Relaxed structures from a DFT study of S on N's site next to interstitial N in GaN (P63mc)

They can include metastable forms, forms that only their symmetry keeps from distorting, and reference structures, such as a clean host or a free molecule. Many lattices were held, and may come from another functional. Learned potentials proposed many of the starting structures, and made any amorphous part.

A supercell with the defect (36 Ga, 36 N and 1 S atoms), relaxed in HSE06:
73
Lattice="-7.9599 2.7574 5.1846 7.9599 -2.7574 5.1846 4.7759 8.2721 5.1846" pbc="T T T"
N -0.008 1.83 1.972
Ga -1.605 0.938 2.614
Ga 1.585 0.914 2.621
N 6.347 -1.798 4.55
N 4.754 0.926 4.543
N -0.024 3.661 4.542
N -1.606 0.944 4.558
N 1.571 0.878 4.566
N -3.2 3.701 4.572
N 3.061 3.602 4.708
Ga 4.739 4.622 4.935
Ga 4.757 -0.904 5.202
Ga 0.001 1.828 5.192
Ga 3.15 1.775 5.226
Ga 6.353 1.803 5.186
Ga -3.192 1.86 5.197
Ga -1.597 4.594 5.184
Ga 1.525 4.612 5.227
Ga 3.147 7.409 5.221
N 0.031 1.776 7.145
N 6.32 1.811 7.115
N -3.213 1.894 7.145
N -1.492 4.446 7.143
N 4.788 4.597 7.081
N 7.983 4.622 7.124
N 0.185 7.328 7.135
N 3.214 7.395 7.144
N 4.757 -0.917 7.154
N 3.176 1.787 7.154
N 1.575 4.603 7.156
N -4.803 4.65 7.169
N 6.428 7.38 7.154
Ga 3.172 3.649 7.639
Ga 4.813 6.475 7.643
Ga 6.403 3.66 7.652
Ga 1.612 0.89 7.81
Ga 4.755 0.911 7.805
Ga 7.884 0.912 7.778
Ga -1.632 0.997 7.78
Ga 0.067 3.569 7.804
Ga -3.191 3.727 7.781
Ga 9.56 3.681 7.768
Ga 1.719 6.424 7.809
Ga 7.977 6.443 7.803
Ga -0.008 9.157 7.779
Ga -1.162 6.187 7.871
N -3.689 7.646 7.944
Ga -5.07 6.391 7.961
N 6.44 3.635 9.599
N 3.118 3.675 9.603
N 4.754 6.5 9.607
N -0.003 3.658 9.742
N 9.572 3.673 9.72
N -1.536 6.406 9.734
N 0.006 9.201 9.728
N 1.612 0.952 9.757
Ga 4.758 4.611 9.813
N 1.613 6.436 9.75
N 7.952 6.426 9.757
N -3.169 9.342 9.886
Ga -0.001 1.828 10.392
Ga 3.19 1.904 10.387
Ga 1.581 4.593 10.36
Ga 7.971 4.582 10.357
Ga 6.332 7.306 10.385
Ga 0.031 7.377 10.38
Ga 3.192 7.376 10.366
Ga -1.537 10.162 10.412
S 5.211 4.333 11.905
N 1.468 4.606 12.306
N 3.127 7.46 12.312
N 6.342 7.32 12.351
Ga 4.685 6.709 13.14

A supercell with the defect (36 Ga, 36 N and 1 S atoms), relaxed in PBEsol:
73
Lattice="-7.9599 2.7574 5.1846 7.9599 -2.7574 5.1846 4.7759 8.2721 5.1846" pbc="T T T"
N -0.008 1.829 1.972
Ga -1.606 0.938 2.616
Ga 1.586 0.916 2.623
N 6.346 -1.796 4.549
N 4.752 0.927 4.542
N -0.026 3.662 4.542
N -1.607 0.944 4.559
N 1.57 0.876 4.566
N -3.201 3.701 4.573
N 3.058 3.6 4.709
Ga 4.74 4.62 4.93
Ga 4.757 -0.903 5.204
Ga 0.001 1.828 5.193
Ga 3.149 1.772 5.228
Ga 6.352 1.801 5.186
Ga -3.193 1.86 5.198
Ga -1.599 4.596 5.186
Ga 1.522 4.613 5.227
Ga 3.145 7.41 5.22
N 0.032 1.773 7.143
N 6.317 1.81 7.115
N -3.215 1.897 7.144
N -1.492 4.44 7.142
N 4.789 4.598 7.069
N 7.983 4.624 7.125
N 0.19 7.329 7.133
N 3.216 7.396 7.143
N 4.756 -0.918 7.154
N 3.175 1.785 7.154
N 1.573 4.604 7.155
N -4.803 4.652 7.167
N 6.432 7.381 7.154
Ga 3.173 3.65 7.636
Ga 4.815 6.475 7.64
Ga 6.402 3.661 7.65
Ga 1.612 0.887 7.812
Ga 4.754 0.91 7.808
Ga 7.882 0.912 7.78
Ga -1.632 1 7.781
Ga 0.07 3.566 7.806
Ga -3.191 3.731 7.781
Ga 9.559 3.682 7.769
Ga 1.723 6.423 7.812
Ga 7.978 6.444 7.806
Ga -0.009 9.155 7.779
Ga -1.155 6.183 7.874
Ga -5.075 6.391 7.961
N -3.684 7.644 7.953
N 6.441 3.635 9.598
N 3.114 3.674 9.599
N 4.753 6.504 9.604
N -0.003 3.656 9.743
N 9.572 3.673 9.718
N -1.533 6.405 9.736
N 0.006 9.201 9.727
N 1.613 0.953 9.757
Ga 4.754 4.613 9.811
N 1.614 6.436 9.751
N 7.953 6.426 9.757
N -3.167 9.345 9.887
Ga -0.001 1.827 10.394
Ga 3.191 1.905 10.389
Ga 1.58 4.593 10.361
Ga 7.969 4.582 10.359
Ga 6.332 7.304 10.386
Ga 0.032 7.377 10.381
Ga 3.192 7.377 10.367
Ga -1.534 10.164 10.414
S 5.22 4.328 11.899
N 1.465 4.609 12.304
N 6.343 7.317 12.348
N 3.124 7.463 12.31
Ga 4.684 6.714 13.14

A supercell with the defect (36 Ga, 36 N and 1 S atoms), relaxed in RPBE:
73
Lattice="-7.9599 2.7574 5.1846 7.9599 -2.7574 5.1846 4.7759 8.2721 5.1846" pbc="T T T"
N -0.007 1.828 1.973
Ga -1.607 0.939 2.617
Ga 1.586 0.914 2.623
N 6.346 -1.795 4.548
N 4.752 0.926 4.54
N -0.028 3.662 4.542
N -1.607 0.945 4.56
N 1.569 0.874 4.566
N -3.202 3.702 4.576
N 3.058 3.599 4.717
Ga 4.739 4.621 4.935
Ga 4.757 -0.902 5.205
Ga 0.001 1.829 5.193
Ga 3.149 1.768 5.228
Ga 6.351 1.801 5.185
Ga -3.193 1.86 5.199
Ga -1.601 4.599 5.188
Ga 1.519 4.616 5.227
Ga 3.142 7.411 5.219
N 0.034 1.77 7.143
N 6.315 1.809 7.114
N -3.216 1.898 7.145
N -1.492 4.438 7.142
N 4.789 4.598 7.064
N 7.987 4.625 7.125
N 0.19 7.33 7.132
N 3.216 7.398 7.142
N 4.756 -0.917 7.155
N 3.176 1.782 7.155
N 1.571 4.606 7.156
N -4.803 4.651 7.166
N 6.437 7.38 7.155
Ga 3.173 3.649 7.627
Ga 6.404 3.66 7.644
Ga 4.817 6.475 7.633
Ga 1.614 0.885 7.813
Ga 4.754 0.909 7.812
Ga 7.88 0.911 7.78
Ga -1.633 1.003 7.78
Ga 0.072 3.563 7.809
Ga -3.193 3.734 7.78
Ga 9.563 3.68 7.767
Ga 1.725 6.422 7.815
Ga 7.981 6.442 7.81
Ga -0.009 9.153 7.778
Ga -1.156 6.184 7.876
Ga -5.078 6.386 7.964
N -3.686 7.644 7.954
N 6.442 3.634 9.593
N 3.111 3.674 9.594
N 4.752 6.507 9.6
N -0.004 3.656 9.744
N 9.572 3.673 9.716
N -1.537 6.407 9.741
N 0.007 9.201 9.725
N 1.614 0.955 9.758
Ga 4.752 4.614 9.8
N 1.614 6.436 9.754
N 7.953 6.425 9.76
N -3.165 9.346 9.894
Ga -0.001 1.825 10.395
Ga 3.192 1.91 10.39
Ga 1.581 4.593 10.361
Ga 7.966 4.581 10.359
Ga 6.331 7.301 10.387
Ga 0.032 7.379 10.381
Ga 3.194 7.376 10.368
Ga -1.529 10.165 10.414
S 5.214 4.328 11.894
N 1.463 4.608 12.302
N 6.345 7.315 12.347
N 3.125 7.464 12.309
Ga 4.688 6.718 13.141

A supercell with the defect (36 Ga, 36 N and 1 S atoms), relaxed in r2SCAN:
73
Lattice="-7.9599 2.7574 5.1846 7.9599 -2.7574 5.1846 4.7759 8.2721 5.1846" pbc="T T T"
N -0.008 1.829 1.971
Ga -1.605 0.937 2.614
Ga 1.584 0.912 2.622
N 6.347 -1.798 4.548
N 4.753 0.926 4.54
N -0.026 3.661 4.54
N -1.606 0.944 4.557
N 1.569 0.875 4.565
N -3.201 3.701 4.573
N 3.056 3.594 4.712
Ga 4.737 4.623 4.934
Ga 4.759 -0.903 5.202
Ga 0.001 1.829 5.193
Ga 3.15 1.769 5.229
Ga 6.352 1.804 5.185
Ga -3.191 1.86 5.197
Ga -1.597 4.595 5.184
Ga 1.523 4.612 5.228
Ga 3.148 7.41 5.221
N 0.032 1.775 7.143
N 6.317 1.81 7.114
N -3.211 1.896 7.144
N -1.49 4.445 7.14
N 4.789 4.598 7.063
N 7.986 4.624 7.125
N 0.186 7.331 7.13
N 3.216 7.395 7.143
N 4.759 -0.916 7.152
N 3.177 1.786 7.155
N -4.806 4.647 7.167
N 1.576 4.605 7.156
N 6.432 7.379 7.155
Ga 3.176 3.65 7.638
Ga 6.401 3.662 7.649
Ga 4.815 6.471 7.642
Ga 1.613 0.889 7.811
Ga 4.754 0.909 7.808
Ga 7.881 0.91 7.777
Ga -1.631 0.998 7.78
Ga 0.07 3.569 7.805
Ga -3.191 3.73 7.779
Ga 9.563 3.679 7.767
Ga 1.72 6.423 7.811
Ga 7.98 6.442 7.805
Ga -0.006 9.156 7.778
Ga -1.162 6.19 7.87
Ga -5.081 6.383 7.966
N -3.703 7.652 7.964
N 6.439 3.635 9.597
N 3.118 3.676 9.599
N 4.755 6.501 9.604
N -0.004 3.657 9.742
N 9.575 3.671 9.717
N -1.535 6.407 9.735
N 0.007 9.201 9.726
N 1.613 0.953 9.756
Ga 4.759 4.613 9.828
N 1.613 6.436 9.751
N 7.953 6.425 9.757
N -3.164 9.348 9.887
Ga -0.001 1.828 10.393
Ga 3.189 1.906 10.388
Ga 1.582 4.593 10.359
Ga 7.973 4.581 10.355
Ga 6.334 7.307 10.384
Ga 0.032 7.378 10.381
Ga 3.194 7.377 10.365
Ga -1.531 10.165 10.414
S 5.192 4.323 11.918
N 1.465 4.606 12.303
N 6.346 7.32 12.347
N 3.129 7.461 12.308
Ga 4.689 6.717 13.141
